Relaxed crystal structures

ZrNiSi (F-43m), relaxed in r2SCAN:
{"group": "F-43m", "cell": {"a": 5.794}, "sites": [["Zr", "4a", 0, 0, 0], ["Ni", "4c", 0.25, 0.25, 0.25], ["Si", "4b", 0.5, 0.5, 0.5]]}

ZrNiSi (F-43m), relaxed in r2SCANh:
{"group": "F-43m", "cell": {"a": 5.781}, "sites": [["Zr", "4a", 0, 0, 0], ["Ni", "4c", 0.25, 0.25, 0.25], ["Si", "4b", 0.5, 0.5, 0.5]]}

ZrNH (F-43m), relaxed in r2SCAN:
{"group": "F-43m", "cell": {"a": 5.006}, "sites": [["N", "4a", 0, 0, 0], ["Zr", "4c", 0.25, 0.25, 0.25], ["H", "4b", 0.5, 0.5, 0.5]]}

ZrNF (F-43m), relaxed in r2SCAN:
{"group": "F-43m", "cell": {"a": 5.179}, "sites": [["N", "4a", 0, 0, 0], ["Zr", "4c", 0.25, 0.25, 0.25], ["F", "4b", 0.5, 0.5, 0.5]]}

ZrNH (Pnma), relaxed in r2SCAN:
{"group": "Pnma", "cell": {"a": 5.477, "b": 3.118, "c": 6.468}, "sites": [["Zr", "4c", 0.2336, 0.25, 0.133], ["N", "4c", 0.0614, 0.25, 0.8231], ["H", "4c", 0.1142, 0.25, 0.447]]}

ZrNH (P-62m), relaxed in r2SCAN:
{"group": "P-62m", "cell": {"a": 5.509, "c": 3.109}, "sites": [["Zr", "2c", "1/3", "2/3", 0], ["Zr", "1b", 0, 0, 0.5], ["H", "3f", 0.2389, 0, 0], ["N", "3g", 0.6, 0, 0.5]]}

ZrAuAl (F-43m), relaxed in r2SCAN:
{"group": "F-43m", "cell": {"a": 6.292}, "sites": [["Zr", "4a", 0, 0, 0], ["Au", "4c", 0.25, 0.25, 0.25], ["Al", "4b", 0.5, 0.5, 0.5]]}

ZrCuIn (F-43m), relaxed in r2SCAN:
{"group": "F-43m", "cell": {"a": 6.201}, "sites": [["Zr", "4a", 0, 0, 0], ["Cu", "4c", 0.25, 0.25, 0.25], ["In", "4b", 0.5, 0.5, 0.5]]}

ZrAuTl (F-43m), relaxed in SCAN:
{"group": "F-43m", "cell": {"a": 6.463}, "sites": [["Zr", "4a", 0, 0, 0], ["Au", "4c", 0.25, 0.25, 0.25], ["Tl", "4b", 0.5, 0.5, 0.5]]}

ZrAgIn (F-43m), relaxed in r2SCAN:
{"group": "F-43m", "cell": {"a": 6.471}, "sites": [["Zr", "4a", 0, 0, 0], ["Ag", "4c", 0.25, 0.25, 0.25], ["In", "4b", 0.5, 0.5, 0.5]]}

ZrAuTl (P4/nmm), relaxed in r2SCAN:
{"group": "P4/nmm", "origin": 2, "cell": {"a": 3.473, "c": 10.985}, "sites": [["Zr", "2c", 0.25, 0.25, 0.7932], ["Au", "2c", 0.25, 0.25, 0.0706], ["Tl", "2c", 0.25, 0.25, 0.3862]]}

ZrAuTl (P63/mmc), relaxed in r2SCAN:
{"group": "P6_3/mmc", "cell": {"a": 4.861, "c": 6.186}, "sites": [["Zr", "2c", "1/3", "2/3", 0.25], ["Au", "2d", "1/3", "2/3", 0.75], ["Tl", "2a", 0, 0, 0]]}
